Relaxed surfaces of FeNi15Zn4 (P-1)

Miller indices refer to the conventional cell with roughly a = 5.6 Å, b = 5.6 Å, c = 14.2 Å, alpha = 90.0°, beta = 90.0°, gamma = 90.0°. A slab's termination, or an adsorbate's site, needn't be the most stable one. Unless it was free, the lattice is the bulk crystal's, which may come from another functional.

A (001) slab (2 Fe, 30 Ni and 8 Zn atoms, net moment 21.8 μB), relaxed in RPBE:
40
Lattice="5.7131 0 0 0.0134 5.727 0 0 0 26.7452" pbc="T T F"
Zn 3.686 5.5 7.047
Zn 0.409 0.85 7.063
Zn 4.779 3.138 7.063
Ni 2.584 1.999 7.286
Fe 1.48 4.158 7.313
Ni 5.441 4.826 8.926
Ni 1.958 0.243 8.991
Ni 0.866 2.55 8.984
Ni 3.152 3.755 8.989
Zn 4.268 1.414 9.071
Ni 0.294 0.821 10.773
Ni 2.534 1.998 10.78
Ni 4.869 3.162 10.772
Ni 1.421 4.277 10.764
Ni 3.708 5.392 10.776
Ni 1.993 0.264 12.509
Ni 4.278 1.417 12.483
Ni 0.844 2.558 12.511
Ni 3.131 3.699 12.511
Ni 5.428 4.854 12.512
Ni 0.272 0.835 14.233
Ni 2.568 1.99 14.234
Ni 4.856 3.131 14.234
Ni 3.707 5.425 14.236
Ni 1.422 4.272 14.262
Ni 1.992 0.297 15.969
Ni 4.278 1.412 15.981
Ni 0.831 2.527 15.973
Ni 3.165 3.691 15.965
Ni 5.406 4.868 15.972
Zn 1.432 4.275 17.674
Ni 0.258 0.863 17.819
Ni 2.547 1.934 17.756
Ni 4.834 3.139 17.761
Ni 3.742 5.446 17.754
Fe 4.219 1.531 19.432
Ni 3.116 3.69 19.459
Zn 2.014 0.189 19.698
Zn 0.92 2.551 19.683
Zn 5.291 4.839 19.682

A (001) slab with O added as an adsorbate (2 Fe, 30 Ni, 1 O and 8 Zn atoms, net moment 21.5 μB), relaxed in RPBE with the first 30 atoms held:
41
Lattice="5.7131 0 0 0.0134 5.727 0 0 0 26.7452" pbc="T T F"
Zn 0.409 0.85 5.813
Zn 4.779 3.138 5.813
Zn 3.686 5.5 5.797
Ni 2.584 1.999 6.036
Fe 1.48 4.158 6.063
Ni 1.958 0.243 7.741
Ni 0.866 2.55 7.734
Ni 3.152 3.755 7.739
Ni 5.441 4.826 7.676
Zn 4.268 1.414 7.821
Ni 0.294 0.821 9.523
Ni 2.534 1.998 9.53
Ni 4.869 3.162 9.522
Ni 1.421 4.277 9.514
Ni 3.708 5.392 9.526
Ni 4.278 1.417 11.233
Ni 1.993 0.264 11.259
Ni 0.844 2.558 11.261
Ni 3.131 3.699 11.261
Ni 5.428 4.854 11.262
Ni 0.272 0.835 12.983
Ni 2.568 1.99 12.984
Ni 4.856 3.131 12.984
Ni 1.422 4.272 13.012
Ni 3.707 5.425 12.986
Ni 1.992 0.297 14.719
Ni 4.278 1.412 14.731
Ni 0.831 2.527 14.723
Ni 3.165 3.691 14.715
Ni 5.406 4.868 14.722
Ni 2.569 1.956 16.414
Zn 1.434 4.276 16.433
Ni 4.827 3.137 16.521
Ni 3.705 5.447 16.536
Ni 0.269 0.879 16.583
Fe 4.214 1.521 18.264
Ni 3.082 3.676 18.269
Zn 0.846 2.56 18.425
Zn 5.271 4.871 18.386
Zn 1.992 0.17 18.461
O 2.745 2.03 19.338

A (001) slab with O added as an adsorbate (2 Fe, 30 Ni, 1 O and 8 Zn atoms, net moment 21.7 μB), relaxed in RPBE with the first 30 atoms held:
41
Lattice="5.7131 0 0 0.0134 5.727 0 0 0 26.7452" pbc="T T F"
Zn 0.409 0.85 5.813
Zn 4.779 3.138 5.813
Zn 3.686 5.5 5.797
Ni 2.584 1.999 6.036
Fe 1.48 4.158 6.063
Ni 1.958 0.243 7.741
Ni 0.866 2.55 7.734
Ni 3.152 3.755 7.739
Ni 5.441 4.826 7.676
Zn 4.268 1.414 7.821
Ni 0.294 0.821 9.523
Ni 2.534 1.998 9.53
Ni 4.869 3.162 9.522
Ni 1.421 4.277 9.514
Ni 3.708 5.392 9.526
Ni 4.278 1.417 11.233
Ni 1.993 0.264 11.259
Ni 0.844 2.558 11.261
Ni 3.131 3.699 11.261
Ni 5.428 4.854 11.262
Ni 0.272 0.835 12.983
Ni 2.568 1.99 12.984
Ni 4.856 3.131 12.984
Ni 1.422 4.272 13.012
Ni 3.707 5.425 12.986
Ni 1.992 0.297 14.719
Ni 4.278 1.412 14.731
Ni 0.831 2.527 14.723
Ni 3.165 3.691 14.715
Ni 5.406 4.868 14.722
Ni 0.258 0.862 16.44
Zn 1.42 4.269 16.439
Ni 2.546 1.902 16.534
Ni 4.849 3.121 16.542
Ni 3.757 5.45 16.523
Ni 3.101 3.673 18.171
Fe 4.257 1.507 18.285
Zn 2.04 0.165 18.464
Zn 0.966 2.562 18.507
Zn 5.263 4.797 18.493
O 5.713 0.916 19.358

A (001) slab with O added as an adsorbate (2 Fe, 30 Ni, 1 O and 8 Zn atoms, net moment 21.7 μB), relaxed in RPBE with the first 30 atoms held:
41
Lattice="5.7131 0 0 0.0134 5.727 0 0 0 26.7452" pbc="T T F"
Zn 0.409 0.85 5.813
Zn 4.779 3.138 5.813
Zn 3.686 5.5 5.797
Ni 2.584 1.999 6.036
Fe 1.48 4.158 6.063
Ni 1.958 0.243 7.741
Ni 0.866 2.55 7.734
Ni 3.152 3.755 7.739
Ni 5.441 4.826 7.676
Zn 4.268 1.414 7.821
Ni 0.294 0.821 9.523
Ni 2.534 1.998 9.53
Ni 4.869 3.162 9.522
Ni 1.421 4.277 9.514
Ni 3.708 5.392 9.526
Ni 4.278 1.417 11.233
Ni 1.993 0.264 11.259
Ni 0.844 2.558 11.261
Ni 3.131 3.699 11.261
Ni 5.428 4.854 11.262
Ni 0.272 0.835 12.983
Ni 2.568 1.99 12.984
Ni 4.856 3.131 12.984
Ni 1.422 4.272 13.012
Ni 3.707 5.425 12.986
Ni 1.992 0.297 14.719
Ni 4.278 1.412 14.731
Ni 0.831 2.527 14.723
Ni 3.165 3.691 14.715
Ni 5.406 4.868 14.722
Zn 1.411 4.291 16.424
Ni 3.733 5.429 16.441
Ni 2.561 1.919 16.501
Ni 4.819 3.141 16.51
Ni 0.248 0.85 16.616
Ni 3.062 3.63 18.155
Fe 4.233 1.553 18.305
Zn 0.871 2.583 18.377
Zn 1.991 0.186 18.464
Zn 5.234 4.821 18.485
O 3.769 0.213 19.484

A (001) slab with CO added as an adsorbate (1 C, 2 Fe, 30 Ni, 1 O and 8 Zn atoms, net moment 19.9 μB), relaxed in RPBE with the first 30 atoms held:
42
Lattice="5.7131 0 0 0.0134 5.727 0 0 0 26.7452" pbc="T T F"
Zn 0.409 0.85 5.813
Zn 4.779 3.138 5.813
Zn 3.686 5.5 5.797
Ni 2.584 1.999 6.036
Fe 1.48 4.158 6.063
Ni 1.958 0.243 7.741
Ni 0.866 2.55 7.734
Ni 3.152 3.755 7.739
Ni 5.441 4.826 7.676
Zn 4.268 1.414 7.821
Ni 0.294 0.821 9.523
Ni 2.534 1.998 9.53
Ni 4.869 3.162 9.522
Ni 1.421 4.277 9.514
Ni 3.708 5.392 9.526
Ni 4.278 1.417 11.233
Ni 1.993 0.264 11.259
Ni 0.844 2.558 11.261
Ni 3.131 3.699 11.261
Ni 5.428 4.854 11.262
Ni 0.272 0.835 12.983
Ni 2.568 1.99 12.984
Ni 4.856 3.131 12.984
Ni 1.422 4.272 13.012
Ni 3.707 5.425 12.986
Ni 1.992 0.297 14.719
Ni 4.278 1.412 14.731
Ni 0.831 2.527 14.723
Ni 3.165 3.691 14.715
Ni 5.406 4.868 14.722
Zn 1.429 4.274 16.439
Ni 0.26 0.871 16.545
Ni 2.564 1.935 16.501
Ni 4.817 3.132 16.51
Ni 3.742 5.441 16.49
Ni 3.1 3.659 18.21
Fe 4.242 1.515 18.331
Zn 2.077 0.216 18.406
Zn 0.847 2.553 18.4
Zn 5.273 4.911 18.411
C 4.218 1.604 20.123
O 4.197 1.67 21.289
